Relaxed structures: Mo3S3I

In Mo3S3I, one I atom in 4 was replaced by Se, Br or Te. All runs used one cell of 28 atoms, in which the atoms and the lattice relaxed.

Mo3S3I (R-3), relaxed in r2SCAN+SOC:
{"group": "R-3", "cell": {"a": 9.746, "c": 10.531}, "sites": [["I", "6c", 0, 0, 0.1774], ["Mo", "18f", 0.0109, 0.1669, 0.3961], ["S", "18f", 0.0254, 0.3012, 0.5929]]}

Mo3S3I (R-3), relaxed in HSE06:
{"group": "R-3", "cell": {"a": 9.625, "c": 10.468}, "sites": [["I", "6c", 0, 0, 0.1784], ["Mo", "18f", 0.0123, 0.1693, 0.3947], ["S", "18f", 0.0269, 0.3024, 0.5919]]}

Se substituting for I in Mo3S3I (R-3), 1 in 4, relaxed in r2SCAN:
{"group": "R3", "cell": {"a": 9.646, "c": 21.062}, "sites": [["I", "3a", 0, 0, 0.0879], ["I", "3a", 0, 0, 0.4121], ["I", "3a", 0, 0, 0.9119], ["Mo", "9b", 0.0113, 0.1704, 0.8035], ["Mo", "9b", 0.0116, 0.1686, 0.3022], ["Mo", "9b", 0.1661, 0.1542, 0.6959], ["Mo", "9b", 0.1713, 0.1587, 0.1964], ["S", "9b", 0.026, 0.3042, 0.7047], ["S", "9b", 0.0284, 0.3913, 0.8711], ["S", "9b", 0.0545, 0.6915, 0.961], ["S", "9b", 0.0567, 0.6916, 0.4616], ["Se", "3a", 0, 0, 0.5994]]}

Se substituting for I in Mo3S3I (R-3), 1 in 4, relaxed in PBEsol:
{"group": "R3", "cell": {"a": 9.466, "c": 20.858}, "sites": [["I", "3a", 0, 0, 0.0878], ["I", "3a", 0, 0, 0.4121], ["I", "3a", 0, 0, 0.912], ["Mo", "9b", 0.015, 0.1752, 0.8044], ["Mo", "9b", 0.0153, 0.1743, 0.3037], ["Mo", "9b", 0.1722, 0.1566, 0.6947], ["Mo", "9b", 0.1739, 0.6831, 0.862], ["S", "9b", 0.0237, 0.3915, 0.8718], ["S", "9b", 0.0249, 0.39, 0.3717], ["S", "9b", 0.0556, 0.6967, 0.9606], ["S", "9b", 0.0573, 0.697, 0.461], ["Se", "3a", 0, 0, 0.5983]]}

Se substituting for I in Mo3S3I (R-3), 1 in 4, relaxed in r2SCAN+SOC:
{"group": "R3", "cell": {"a": 9.648, "c": 21.062}, "sites": [["I", "3a", 0, 0, 0.0878], ["I", "3a", 0, 0, 0.4122], ["I", "3a", 0, 0, 0.912], ["Mo", "9b", 0.0113, 0.1703, 0.8034], ["Mo", "9b", 0.0117, 0.1686, 0.3022], ["Mo", "9b", 0.1661, 0.1542, 0.6959], ["Mo", "9b", 0.1711, 0.1585, 0.1964], ["S", "9b", 0.026, 0.3042, 0.7046], ["S", "9b", 0.0284, 0.3913, 0.8711], ["S", "9b", 0.0546, 0.6917, 0.9611], ["S", "9b", 0.0567, 0.6916, 0.4616], ["Se", "3a", 0, 0, 0.5994]]}

Se substituting for I in Mo3S3I (R-3), 1 in 4, relaxed in HSE06:
{"group": "R3", "cell": {"a": 9.56, "c": 20.99}, "sites": [["I", "3a", 0, 0, 0.0881], ["I", "3a", 0, 0, 0.4107], ["I", "3a", 0, 0, 0.9121], ["Mo", "9b", 0.0116, 0.1736, 0.8055], ["Mo", "9b", 0.0123, 0.1673, 0.3013], ["Mo", "9b", 0.1646, 0.152, 0.6967], ["Mo", "9b", 0.1722, 0.6801, 0.8616], ["S", "9b", 0.026, 0.3067, 0.7057], ["S", "9b", 0.0301, 0.303, 0.2044], ["S", "9b", 0.0522, 0.6921, 0.9602], ["S", "9b", 0.0593, 0.692, 0.461], ["Se", "3a", 0, 0, 0.6002]]}

Br substituting for I in Mo3S3I (R-3), 1 in 4, relaxed in r2SCAN:
{"group": "R3", "cell": {"a": 9.717, "c": 20.981}, "sites": [["Br", "3a", 0, 0, 0.596], ["I", "3a", 0, 0, 0.0879], ["I", "3a", 0, 0, 0.4123], ["I", "3a", 0, 0, 0.9115], ["Mo", "9b", 0.0111, 0.1668, 0.3019], ["Mo", "9b", 0.0113, 0.1683, 0.8022], ["Mo", "9b", 0.1659, 0.1548, 0.6977], ["Mo", "9b", 0.1683, 0.1565, 0.1972], ["S", "9b", 0.026, 0.3024, 0.7033], ["S", "9b", 0.0274, 0.3027, 0.2034], ["S", "9b", 0.0562, 0.692, 0.9625], ["S", "9b", 0.0582, 0.6928, 0.4625]]}

Br substituting for I in Mo3S3I (R-3), 1 in 4, relaxed in PBEsol:
{"group": "R3", "cell": {"a": 9.506, "c": 20.784}, "sites": [["Br", "3a", 0, 0, 0.5958], ["I", "3a", 0, 0, 0.0879], ["I", "3a", 0, 0, 0.4124], ["I", "3a", 0, 0, 0.9115], ["Mo", "9b", 0.0153, 0.174, 0.8036], ["Mo", "9b", 0.0154, 0.1733, 0.3037], ["Mo", "9b", 0.1722, 0.1569, 0.6959], ["Mo", "9b", 0.1741, 0.1582, 0.1958], ["S", "9b", 0.0254, 0.3915, 0.8712], ["S", "9b", 0.0254, 0.3909, 0.3709], ["S", "9b", 0.057, 0.6982, 0.9617], ["S", "9b", 0.0582, 0.6982, 0.4613]]}

Br substituting for I in Mo3S3I (R-3), 1 in 4, relaxed in r2SCAN+SOC:
{"group": "R3", "cell": {"a": 9.721, "c": 20.986}, "sites": [["Br", "3a", 0, 0, 0.5959], ["I", "3a", 0, 0, 0.0879], ["I", "3a", 0, 0, 0.4124], ["I", "3a", 0, 0, 0.9115], ["Mo", "9b", 0.0111, 0.1667, 0.3019], ["Mo", "9b", 0.0113, 0.168, 0.8021], ["Mo", "9b", 0.1658, 0.1547, 0.6977], ["Mo", "9b", 0.1681, 0.1563, 0.1973], ["S", "9b", 0.026, 0.3023, 0.7032], ["S", "9b", 0.0273, 0.3027, 0.2034], ["S", "9b", 0.0564, 0.692, 0.9626], ["S", "9b", 0.058, 0.6927, 0.4625]]}

Te substituting for I in Mo3S3I (R-3), 1 in 4, relaxed in r2SCAN:
{"group": "R3", "cell": {"a": 9.672, "c": 21.119}, "sites": [["I", "3a", 0, 0, 0.0886], ["I", "3a", 0, 0, 0.4111], ["I", "3a", 0, 0, 0.9118], ["Mo", "9b", 0.0108, 0.1688, 0.8033], ["Mo", "9b", 0.0115, 0.1686, 0.3023], ["Mo", "9b", 0.1676, 0.1558, 0.6965], ["Mo", "9b", 0.1695, 0.1581, 0.1972], ["S", "9b", 0.0254, 0.3029, 0.705], ["S", "9b", 0.0287, 0.3909, 0.8713], ["S", "9b", 0.0554, 0.6913, 0.9616], ["S", "9b", 0.0561, 0.6911, 0.4623], ["Te", "3a", 0, 0, 0.5902]]}

Te substituting for I in Mo3S3I (R-3), 1 in 4, relaxed in PBEsol:
{"group": "R3", "cell": {"a": 9.479, "c": 20.905}, "sites": [["I", "3a", 0, 0, 0.0885], ["I", "3a", 0, 0, 0.4115], ["I", "3a", 0, 0, 0.912], ["Mo", "9b", 0.0149, 0.1746, 0.8045], ["Mo", "9b", 0.0154, 0.1746, 0.3039], ["Mo", "9b", 0.174, 0.6823, 0.8626], ["Mo", "9b", 0.1741, 0.1582, 0.6952], ["S", "9b", 0.024, 0.3912, 0.8722], ["S", "9b", 0.0259, 0.3907, 0.372], ["S", "9b", 0.0563, 0.6968, 0.961], ["S", "9b", 0.057, 0.6969, 0.4615], ["Te", "3a", 0, 0, 0.5891]]}

Te substituting for I in Mo3S3I (R-3), 1 in 4, relaxed in r2SCAN+SOC:
{"group": "R3", "cell": {"a": 9.674, "c": 21.123}, "sites": [["I", "3a", 0, 0, 0.0886], ["I", "3a", 0, 0, 0.4112], ["I", "3a", 0, 0, 0.9118], ["Mo", "9b", 0.0108, 0.1688, 0.8032], ["Mo", "9b", 0.0115, 0.1685, 0.3022], ["Mo", "9b", 0.1676, 0.1558, 0.6966], ["Mo", "9b", 0.1693, 0.1579, 0.1972], ["S", "9b", 0.0255, 0.3029, 0.705], ["S", "9b", 0.0286, 0.3908, 0.8713], ["S", "9b", 0.0554, 0.6913, 0.9616], ["S", "9b", 0.056, 0.6911, 0.4623], ["Te", "3a", 0, 0, 0.5902]]}

Te substituting for I in Mo3S3I (R-3), 1 in 4, relaxed in HSE06:
{"group": "R3", "cell": {"a": 9.566, "c": 21.013}, "sites": [["I", "3a", 0, 0, 0.089], ["I", "3a", 0, 0, 0.4103], ["I", "3a", 0, 0, 0.9118], ["Mo", "9b", 0.0119, 0.1723, 0.8049], ["Mo", "9b", 0.0129, 0.1693, 0.302], ["Mo", "9b", 0.1681, 0.155, 0.6967], ["Mo", "9b", 0.1729, 0.1599, 0.196], ["S", "9b", 0.0264, 0.3049, 0.7057], ["S", "9b", 0.0289, 0.3927, 0.8714], ["S", "9b", 0.0543, 0.6926, 0.961], ["S", "9b", 0.0581, 0.6926, 0.4618], ["Te", "3a", 0, 0, 0.5906]]}
